Relaxed structures from a DFT study of Se on P's site at the antiphase boundary on (110) in InP (F-43m)

They can include metastable forms and reference structures, such as a clean host or a free molecule. Learned potentials proposed many of the starting structures, and made any amorphous part.

A guest at one site (In96P95Se, charge +1), relaxed in r2SCAN:
192
Lattice="0 11.8138 0 -12.5304 0 0 0 0 33.4291" pbc="T T T"
In -10.442 3.292 1.027
P -8.353 4.763 0.988
P -4.177 4.763 0.985
P -0.001 4.763 0.988
P -8.352 10.668 0.986
P -4.177 10.672 0.985
P -0.001 10.668 0.986
In -6.263 3.289 1.052
In -2.09 3.289 1.052
In -10.442 9.196 1.059
In -6.261 9.196 1.052
In -2.092 9.196 1.052
In -8.346 6.262 3.045
In -0.007 6.262 3.045
In -8.331 0.334 3.051
In -4.177 0.326 3.061
In -0.023 0.334 3.051
P -10.442 1.785 3.123
In -4.177 6.239 3.055
P -6.257 1.813 3.158
P -2.096 1.813 3.158
P -10.442 7.722 3.165
P -6.257 7.722 3.156
P -2.096 7.722 3.156
In -10.442 3.427 5.05
P -8.326 4.798 5.143
P -4.176 4.783 5.147
P -0.027 4.798 5.143
P -8.352 10.672 5.131
P -4.177 10.68 5.15
P -0.001 10.672 5.131
In -6.252 3.303 5.24
In -2.101 3.303 5.24
In -10.442 9.204 5.262
In -6.255 9.197 5.253
In -2.098 9.197 5.253
In -8.197 0.077 7.346
In -0.156 0.077 7.346
In -4.176 0.183 7.335
Se -10.442 1.738 7.337
In -12.527 6.099 7.343
In -8.357 6.099 7.343
In -4.177 6.093 7.337
P -6.248 1.751 7.35
P -2.105 1.751 7.35
P -10.442 7.638 7.355
P -6.266 7.633 7.353
P -2.087 7.633 7.353
P -10.442 2.737 9.446
P -6.261 2.699 9.356
P -2.092 2.699 9.356
In -4.177 4.246 9.375
In -8.328 4.257 9.384
In -0.025 4.257 9.384
P -10.442 8.596 9.356
P -6.257 8.6 9.351
P -2.095 8.6 9.351
In -12.528 10.113 9.435
In -8.356 10.113 9.435
In -4.176 10.15 9.376
In -10.442 1.099 11.497
In -6.256 1.127 11.453
In -2.097 1.127 11.453
In -10.442 7.027 11.462
In -6.258 7.033 11.454
In -2.095 7.033 11.454
P -8.35 5.569 11.563
P -4.176 5.561 11.556
P -0.003 5.569 11.563
P -8.345 11.471 11.576
P -4.176 11.467 11.555
P -0.008 11.471 11.576
P -10.442 2.629 13.548
P -6.263 2.62 13.537
P -2.09 2.62 13.537
P -10.442 8.527 13.541
P -6.261 8.526 13.539
P -2.091 8.526 13.539
In -8.347 4.095 13.644
In -4.176 4.095 13.641
In -0.006 4.095 13.644
In -4.176 10.002 13.643
In -8.35 9.992 13.655
In -0.003 9.992 13.655
In -10.442 1.143 15.647
In -6.264 1.144 15.64
In -2.089 1.144 15.64
In -10.442 7.048 15.642
In -6.263 7.049 15.641
In -2.09 7.049 15.641
P -8.352 5.577 15.711
P -4.177 5.575 15.71
P -0.001 5.577 15.711
P -8.353 11.484 15.713
P -4.176 11.484 15.71
P 0 11.484 15.713
P -10.442 2.626 17.725
P -6.265 2.624 17.721
P -2.088 2.624 17.721
P -10.442 8.531 17.722
P -6.265 8.531 17.721
P -2.089 8.531 17.721
In -8.352 4.097 17.805
In -4.177 4.096 17.805
In -0.001 4.097 17.805
In -8.353 10.003 17.807
In -4.177 10.004 17.804
In 0 10.003 17.807
In -10.442 1.14 19.801
In -6.265 1.14 19.799
In -2.088 1.14 19.799
In -10.442 7.047 19.799
In -6.265 7.047 19.799
In -2.089 7.047 19.799
P -8.353 5.576 19.893
P -4.177 5.575 19.893
P 0 5.576 19.893
P -8.353 11.482 19.894
P -4.177 11.482 19.893
P 0 11.482 19.894
P -10.442 2.616 21.87
P -6.265 2.615 21.869
P -2.088 2.615 21.869
P -10.442 8.522 21.87
P -6.265 8.522 21.869
P -2.088 8.522 21.869
In -8.353 4.079 21.987
In -4.177 4.078 21.987
In 0 4.079 21.987
In -8.353 9.985 21.987
In -4.177 9.986 21.987
In 0 9.985 21.987
In -10.442 1.286 24.046
In -6.265 1.287 24.047
In -2.088 1.287 24.047
In -10.442 7.194 24.048
In -6.265 7.194 24.047
In -2.089 7.194 24.047
P -8.353 5.659 24.068
P -4.177 5.658 24.067
P 0 5.659 24.068
P -8.353 11.565 24.068
P -4.177 11.566 24.067
P 0 11.565 24.068
In -10.442 3.144 26.073
In -6.265 3.143 26.075
In -2.088 3.143 26.075
P -8.353 4.679 26.057
P -4.177 4.678 26.057
P 0 4.679 26.057
In -10.442 9.05 26.076
In -6.265 9.05 26.074
In -2.089 9.05 26.074
P -8.353 10.585 26.057
P -4.177 10.586 26.057
P 0 10.585 26.057
In -8.353 0.352 28.135
In -4.177 0.353 28.136
In 0 0.352 28.135
In -8.353 6.26 28.135
In -4.177 6.259 28.135
In 0 6.26 28.135
P -10.442 1.815 28.251
P -6.265 1.816 28.255
P -2.088 1.816 28.255
P -10.442 7.723 28.256
P -6.265 7.723 28.254
P -2.089 7.723 28.254
P -8.353 4.764 30.232
P -4.177 4.763 30.231
P 0 4.764 30.232
P -8.353 10.669 30.231
P -4.177 10.671 30.232
P 0 10.669 30.231
In -10.442 3.293 30.316
In -6.265 3.292 30.323
In -2.088 3.292 30.323
In -10.442 9.197 30.325
In -6.264 9.197 30.323
In -2.089 9.197 30.323
In -8.35 0.333 32.317
In -4.177 0.336 32.318
In -0.003 0.333 32.317
In -8.354 6.243 32.319
In -4.177 6.242 32.318
In 0 6.243 32.319
P -10.442 1.803 32.391
P -6.265 1.808 32.403
P -2.088 1.808 32.403
P -10.442 7.715 32.407
P -6.265 7.714 32.403
P -2.089 7.714 32.403

A guest at one site (In96P95Se, charge +1), relaxed in r2SCAN:
192
Lattice="0 11.8138 0 -12.5304 0 0 0 0 33.4291" pbc="T T T"
P 0 4.749 0.978
P -8.347 4.763 0.983
P -4.183 4.763 0.983
P -8.347 10.671 0.986
P -4.183 10.671 0.986
P 0 10.671 0.992
In -10.427 3.289 1.054
In -6.265 3.279 1.061
In -2.103 3.289 1.055
In -10.435 9.204 1.053
In -6.265 9.188 1.059
In -2.095 9.204 1.053
In 0 6.346 2.934
In -8.345 6.239 3.049
In -4.186 6.239 3.049
In -8.342 0.325 3.063
In -4.189 0.325 3.063
In 0 0.323 3.071
P -10.441 1.801 3.151
P -6.265 1.815 3.171
P -2.09 1.801 3.152
P -10.422 7.732 3.17
P -6.265 7.72 3.169
P -2.108 7.732 3.17
Se 0 4.757 5.131
P -8.34 4.798 5.154
P -4.19 4.798 5.154
P -8.35 10.681 5.151
P -4.18 10.681 5.15
P 0 10.681 5.153
In -10.299 3.202 5.274
In -2.231 3.202 5.274
In -6.265 3.301 5.269
In -10.44 9.224 5.268
In -6.265 9.207 5.267
In -2.09 9.224 5.268
In -8.338 0.17 7.345
In -4.192 0.171 7.344
In 0 0.164 7.346
P -10.442 1.703 7.374
P -6.265 1.729 7.356
P -2.088 1.703 7.374
In -8.347 6.095 7.358
In -4.183 6.095 7.358
P -10.429 7.646 7.353
P -6.265 7.638 7.358
P -2.101 7.646 7.353
In 0 6.149 7.469
P -10.43 2.696 9.355
P -6.265 2.698 9.352
P -2.1 2.696 9.355
In -8.345 4.24 9.386
In -4.185 4.24 9.386
In 0 4.196 9.409
P -10.441 8.61 9.354
P -6.265 8.606 9.354
P -2.089 8.61 9.354
In -8.349 10.144 9.388
In -4.181 10.144 9.388
In 0 10.145 9.393
In -10.439 1.121 11.458
In -6.265 1.126 11.45
In -2.091 1.121 11.458
In -10.437 7.031 11.45
In -6.265 7.033 11.451
In -2.093 7.031 11.45
P -8.352 5.565 11.557
P -4.178 5.565 11.557
P 0 5.568 11.552
P -8.352 11.473 11.557
P -4.178 11.473 11.557
P 0 11.475 11.559
P -10.442 2.624 13.535
P -6.265 2.622 13.534
P -2.088 2.624 13.535
P -10.442 8.529 13.532
P -6.265 8.529 13.534
P -2.088 8.529 13.533
In -8.352 4.095 13.639
In -4.178 4.095 13.64
In 0 4.096 13.638
In -8.353 10 13.639
In -4.177 10.001 13.639
In 0 10 13.64
In -10.442 1.145 15.635
In -6.265 1.144 15.634
In -2.088 1.145 15.635
In -10.441 7.052 15.634
In -6.265 7.052 15.635
In -2.089 7.052 15.634
P -8.353 5.579 15.707
P -4.177 5.579 15.707
P 0 5.579 15.705
P -8.354 11.485 15.706
P -4.176 11.485 15.706
P 0 11.485 15.706
P -10.442 2.626 17.717
P -6.265 2.625 17.717
P -2.088 2.626 17.717
P -10.442 8.532 17.717
P -6.265 8.533 17.718
P -2.088 8.532 17.717
In -8.353 4.098 17.799
In -4.177 4.098 17.799
In 0 4.098 17.798
In -8.354 10.005 17.799
In -4.176 10.005 17.799
In 0 10.005 17.8
In -10.442 1.142 19.794
In -6.265 1.142 19.794
In -2.088 1.142 19.794
In -10.442 7.049 19.794
In -6.265 7.049 19.794
In -2.088 7.049 19.794
P -8.353 5.577 19.89
P -4.177 5.577 19.89
P 0 5.577 19.889
P -8.354 11.484 19.89
P -4.176 11.484 19.89
P 0 11.484 19.89
P -10.442 2.616 21.867
P -6.265 2.616 21.867
P -2.088 2.616 21.867
P -10.442 8.523 21.866
P -6.265 8.523 21.866
P -2.088 8.523 21.866
In -8.353 4.08 21.982
In -4.177 4.08 21.982
In 0 4.08 21.982
In -8.353 9.987 21.982
In -4.177 9.987 21.982
In 0 9.987 21.982
In -10.442 1.287 24.043
In -6.265 1.287 24.043
In -2.088 1.287 24.043
In -10.442 7.194 24.043
In -6.265 7.194 24.043
In -2.088 7.194 24.043
P -8.353 5.659 24.066
P -4.177 5.659 24.066
P 0 5.659 24.066
P -8.353 11.566 24.066
P -4.177 11.566 24.066
P 0 11.566 24.066
In -10.442 3.143 26.072
In -6.265 3.143 26.072
In -2.089 3.143 26.072
P -8.353 4.679 26.055
P -4.177 4.679 26.055
P 0 4.679 26.055
In -10.442 9.05 26.072
In -6.265 9.05 26.072
In -2.088 9.05 26.072
P -8.353 10.586 26.056
P -4.177 10.586 26.056
P 0 10.586 26.056
In -8.353 0.353 28.133
In -4.177 0.353 28.133
In 0 0.353 28.134
In -8.353 6.261 28.132
In -4.177 6.261 28.132
In 0 6.261 28.131
P -10.442 1.816 28.255
P -6.265 1.817 28.255
P -2.088 1.816 28.255
P -10.442 7.724 28.255
P -6.265 7.725 28.254
P -2.088 7.724 28.255
P -8.354 4.764 30.23
P -4.177 4.764 30.23
P 0 4.761 30.229
P -8.354 10.671 30.231
P -4.176 10.671 30.231
P 0 10.672 30.234
In -10.44 3.29 30.323
In -6.265 3.292 30.322
In -2.09 3.29 30.323
In -10.442 9.199 30.323
In -6.265 9.199 30.322
In -2.088 9.199 30.323
In -8.352 0.335 32.317
In -4.179 0.335 32.317
In 0 0.335 32.322
In -8.352 6.243 32.314
In -4.178 6.243 32.314
In 0 6.244 32.307
P -10.442 1.808 32.406
P -6.265 1.809 32.404
P -2.088 1.808 32.406
P -10.442 7.715 32.407
P -6.265 7.716 32.404
P -2.088 7.715 32.407

A guest at one site (In96P95Se, charge +1), relaxed in r2SCAN:
192
Lattice="0 11.8138 0 -12.5304 0 0 0 0 33.4291" pbc="T T T"
In -10.442 3.374 0.927
P -8.332 4.775 0.996
P -4.177 4.766 0.995
P -0.021 4.775 0.996
P -8.354 10.654 0.97
P -4.177 10.668 0.994
P 0.001 10.654 0.97
In -6.254 3.28 1.054
In -2.1 3.28 1.054
In -10.442 9.175 1.069
In -6.254 9.177 1.064
In -2.099 9.177 1.064
In -8.22 0.237 3.069
In -0.134 0.236 3.069
In -4.177 0.326 3.074
In -4.177 6.239 3.077
In -8.354 6.252 3.077
In 0 6.252 3.077
Se -10.442 1.815 3.177
P -6.252 1.83 3.174
P -2.102 1.83 3.174
P -10.442 7.719 3.175
P -6.263 7.719 3.175
P -2.09 7.719 3.175
P -8.334 4.781 5.155
P -4.177 4.775 5.157
P -0.02 4.781 5.155
P -12.528 10.672 5.178
P -8.356 10.672 5.177
P -4.177 10.683 5.157
In -6.254 3.299 5.295
In -2.099 3.299 5.295
In -10.442 9.197 5.277
In -6.256 9.203 5.28
In -2.098 9.203 5.28
In -10.442 3.405 5.426
In -8.338 0.187 7.363
In -4.177 0.18 7.351
In -0.015 0.188 7.363
P -10.442 1.711 7.382
P -6.259 1.726 7.368
P -2.094 1.726 7.368
In -8.346 6.099 7.357
In -4.177 6.09 7.351
In -0.008 6.099 7.357
P -10.442 7.63 7.359
P -6.261 7.634 7.363
P -2.092 7.634 7.362
P -10.442 2.706 9.364
P -6.264 2.705 9.358
P -2.09 2.705 9.358
In -8.35 4.24 9.388
In -4.177 4.242 9.387
In -0.003 4.24 9.388
P -10.442 8.608 9.35
P -6.264 8.61 9.354
P -2.089 8.61 9.354
In -8.354 10.14 9.388
In -4.177 10.145 9.386
In 0.001 10.14 9.388
In -10.442 7.035 11.449
In -6.264 7.035 11.449
In -2.089 7.035 11.449
In -10.442 1.124 11.456
In -6.264 1.127 11.45
In -2.089 1.127 11.45
P -8.353 5.571 11.556
P -4.177 5.571 11.557
P 0 5.571 11.556
P -8.353 11.476 11.555
P -4.177 11.476 11.556
P -0.001 11.476 11.555
P -10.442 2.626 13.535
P -6.265 2.625 13.533
P -2.088 2.625 13.533
P -10.442 8.532 13.532
P -6.265 8.532 13.533
P -2.088 8.532 13.533
In -8.353 4.097 13.636
In -4.177 4.097 13.636
In 0 4.097 13.636
In -8.353 10.003 13.636
In -4.177 10.004 13.636
In 0 10.003 13.636
In -10.442 1.147 15.632
In -6.265 1.147 15.632
In -2.088 1.147 15.632
In -10.442 7.054 15.631
In -6.265 7.054 15.631
In -2.088 7.054 15.631
P -8.353 5.581 15.704
P -4.177 5.58 15.705
P 0 5.581 15.704
P -8.353 11.488 15.705
P -4.177 11.488 15.705
P 0 11.488 15.705
P -10.442 2.627 17.716
P -6.265 2.627 17.716
P -2.088 2.627 17.716
P -10.442 8.534 17.716
P -6.265 8.534 17.716
P -2.088 8.534 17.716
In -8.353 4.1 17.795
In -4.177 4.1 17.795
In 0 4.1 17.795
In -8.353 10.007 17.795
In -4.177 10.007 17.795
In 0 10.007 17.795
In -10.442 1.143 19.79
In -6.265 1.143 19.79
In -2.088 1.143 19.79
In -10.442 7.05 19.79
In -6.265 7.05 19.79
In -2.088 7.05 19.79
P -8.353 5.578 19.888
P -4.177 5.578 19.888
P 0 5.578 19.888
P -8.353 11.485 19.888
P -4.177 11.485 19.888
P 0 11.485 19.888
P -10.442 2.616 21.864
P -6.265 2.616 21.864
P -2.088 2.616 21.864
P -10.442 8.523 21.865
P -6.265 8.523 21.864
P -2.088 8.523 21.864
In -8.353 4.08 21.977
In -4.177 4.08 21.977
In 0 4.08 21.977
In -8.353 9.986 21.977
In -4.177 9.987 21.977
In 0 9.986 21.977
In -10.442 1.284 24.037
In -6.265 1.285 24.039
In -2.088 1.285 24.038
In -10.442 7.192 24.039
In -6.265 7.192 24.038
In -2.089 7.192 24.038
P -8.353 5.658 24.064
P -4.177 5.658 24.063
P 0 5.658 24.064
P -8.353 11.564 24.063
P -4.177 11.565 24.064
P 0 11.564 24.063
In -10.442 3.142 26.064
In -6.265 3.142 26.067
In -2.088 3.142 26.067
P -8.354 4.678 26.053
P -4.177 4.678 26.053
P 0 4.678 26.054
In -10.442 9.047 26.068
In -6.264 9.048 26.067
In -2.089 9.048 26.067
P -8.353 10.583 26.053
P -4.177 10.585 26.054
P 0 10.583 26.053
In -8.351 0.35 28.127
In -0.002 0.35 28.127
In -4.177 0.351 28.129
In -8.354 6.258 28.129
In -4.177 6.258 28.128
In 0 6.258 28.129
P -10.442 1.811 28.246
P -6.265 1.815 28.251
P -2.088 1.815 28.251
P -10.442 7.723 28.254
P -6.265 7.722 28.251
P -2.088 7.722 28.251
P -8.353 4.762 30.231
P -4.177 4.763 30.228
P 0 4.762 30.231
P -8.353 10.667 30.228
P -4.177 10.669 30.229
P 0 10.667 30.228
In -10.442 3.291 30.304
In -6.263 3.29 30.316
In -2.09 3.29 30.316
In -10.442 9.195 30.322
In -6.263 9.195 30.319
In -2.091 9.195 30.319
In -8.337 0.332 32.31
In -4.177 0.323 32.32
In -0.017 0.332 32.309
In -8.348 6.246 32.312
In -4.177 6.233 32.319
In -0.005 6.246 32.312
P -10.442 1.788 32.385
P -6.259 1.808 32.401
P -2.095 1.808 32.401
P -10.442 7.712 32.406
P -6.26 7.714 32.402
P -2.093 7.714 32.402

A guest at one site (In96P95Se, charge +1), relaxed in r2SCAN:
192
Lattice="0 11.8138 0 -12.5304 0 0 0 0 33.4291" pbc="T T T"
P -8.34 4.782 0.997
P -4.19 4.782 0.997
Se 0.001 4.763 0.996
P -8.35 10.67 0.997
P -4.179 10.67 0.997
P 0 10.669 0.998
In -10.306 3.185 1.081
In -2.223 3.185 1.081
In -6.265 3.277 1.077
In -10.44 9.204 1.076
In -6.265 9.188 1.076
In -2.089 9.204 1.076
In -8.341 0.32 3.087
In -4.188 0.32 3.087
In 0.001 0.319 3.083
In -8.342 6.237 3.098
In -4.187 6.237 3.098
P -10.441 1.796 3.199
P -6.264 1.812 3.177
P -2.088 1.796 3.199
In 0.001 6.334 3.222
P -10.419 7.734 3.177
P -6.265 7.722 3.178
P -2.11 7.733 3.177
P 0.001 4.746 5.175
P -8.346 4.772 5.166
P -4.183 4.772 5.166
P -8.348 10.679 5.165
P -4.181 10.679 5.165
P 0.001 10.677 5.162
In -10.423 3.302 5.295
In -6.265 3.296 5.285
In -2.106 3.302 5.295
In -10.435 9.22 5.295
In -6.264 9.207 5.287
In -2.093 9.22 5.295
In -8.35 0.186 7.354
In -4.179 0.186 7.354
In 0.001 0.185 7.352
P -10.44 1.721 7.364
P -6.264 1.724 7.364
P -2.088 1.721 7.364
In -8.351 6.094 7.356
In -4.178 6.094 7.356
In 0.001 6.093 7.36
P -10.441 7.63 7.361
P -6.264 7.632 7.364
P -2.087 7.63 7.361
P -10.44 2.703 9.353
P -6.264 2.704 9.354
P -2.089 2.703 9.353
In -8.352 4.238 9.384
In -4.176 4.238 9.384
In 0.001 4.233 9.387
P -10.442 8.609 9.352
P -6.264 8.61 9.355
P -2.087 8.609 9.352
In -8.353 10.144 9.382
In -4.176 10.144 9.382
In 0.001 10.144 9.382
In -10.44 1.125 11.445
In -6.264 1.126 11.445
In -2.088 1.125 11.446
In -10.44 7.033 11.444
In -6.264 7.033 11.445
In -2.088 7.033 11.444
P -8.352 5.569 11.554
P -4.176 5.569 11.554
P 0.001 5.57 11.553
P -8.352 11.475 11.553
P -4.176 11.475 11.553
P 0.001 11.476 11.553
P -10.441 2.624 13.53
P -6.264 2.624 13.53
P -2.087 2.624 13.53
P -10.441 8.531 13.53
P -6.264 8.531 13.531
P -2.087 8.531 13.53
In -12.529 4.096 13.631
In -8.352 4.096 13.632
In -4.176 4.096 13.632
In -12.529 10.003 13.631
In -8.352 10.003 13.631
In -4.176 10.003 13.631
In -10.441 1.146 15.627
In -6.264 1.146 15.627
In -2.087 1.146 15.627
In -10.441 7.053 15.627
In -6.264 7.053 15.627
In -2.087 7.053 15.627
P -12.529 5.58 15.702
P -8.352 5.58 15.702
P -4.175 5.58 15.702
P -12.529 11.487 15.702
P -8.352 11.487 15.702
P -4.175 11.487 15.702
P -10.441 2.627 17.714
P -6.264 2.627 17.713
P -2.087 2.627 17.714
P -10.441 8.534 17.713
P -6.264 8.534 17.714
P -2.087 8.534 17.713
In -12.529 4.1 17.791
In -8.352 4.1 17.791
In -4.175 4.1 17.791
In -12.529 10.007 17.791
In -8.352 10.007 17.791
In -4.175 10.007 17.791
In -10.441 1.143 19.786
In -6.264 1.143 19.786
In -2.087 1.143 19.786
In -10.441 7.05 19.786
In -6.264 7.05 19.786
In -2.087 7.05 19.786
P -12.529 5.578 19.885
P -8.352 5.578 19.885
P -4.176 5.578 19.885
P -8.352 11.485 19.885
P -4.176 11.485 19.885
P 0.001 11.485 19.886
P -10.441 2.616 21.862
P -6.264 2.616 21.862
P -2.087 2.616 21.862
P -10.441 8.524 21.862
P -6.264 8.523 21.862
P -2.087 8.524 21.862
In -8.352 4.08 21.973
In -4.176 4.08 21.973
In 0.001 4.08 21.972
In -8.352 9.987 21.973
In -4.176 9.987 21.973
In 0.001 9.988 21.974
In -10.441 1.285 24.034
In -6.264 1.286 24.035
In -2.088 1.285 24.034
In -10.441 7.193 24.035
In -6.264 7.193 24.035
In -2.088 7.193 24.035
P -8.353 5.658 24.061
P -4.176 5.658 24.061
P 0.001 5.658 24.06
P -8.353 11.565 24.062
P -4.176 11.565 24.062
P 0.001 11.565 24.063
P 0.001 4.675 26.048
In -10.439 3.14 26.064
In -6.264 3.142 26.064
In -2.09 3.14 26.064
P -8.352 4.679 26.051
P -4.176 4.679 26.051
In -10.441 9.049 26.064
In -6.264 9.05 26.064
In -2.088 9.049 26.064
P -8.353 10.586 26.052
P -4.176 10.586 26.052
P 0.001 10.585 26.054
In -8.351 0.352 28.125
In -4.178 0.352 28.125
In 0.001 0.352 28.128
In -8.351 6.262 28.122
In -4.178 6.262 28.122
In 0.001 6.263 28.11
P -6.265 1.818 28.25
P -10.441 1.816 28.251
P -2.088 1.816 28.252
P -10.441 7.724 28.253
P -6.265 7.726 28.25
P -2.088 7.724 28.253
P -8.347 4.765 30.224
P -4.183 4.765 30.224
P 0.001 4.75 30.213
P -8.348 10.673 30.229
P -4.181 10.673 30.229
P 0.001 10.671 30.232
In -10.427 3.292 30.315
In -6.265 3.282 30.322
In -2.103 3.292 30.315
In -10.435 9.206 30.315
In -6.265 9.192 30.322
In -2.094 9.206 30.315
In 0.001 6.34 32.189
In -8.343 0.321 32.325
In -4.187 0.321 32.325
In 0.001 0.318 32.33
In -8.343 6.234 32.31
In -4.186 6.234 32.31
P -10.442 1.799 32.391
P -6.265 1.811 32.411
P -2.087 1.799 32.391
P -10.421 7.728 32.412
P -6.265 7.718 32.411
P -2.108 7.728 32.412
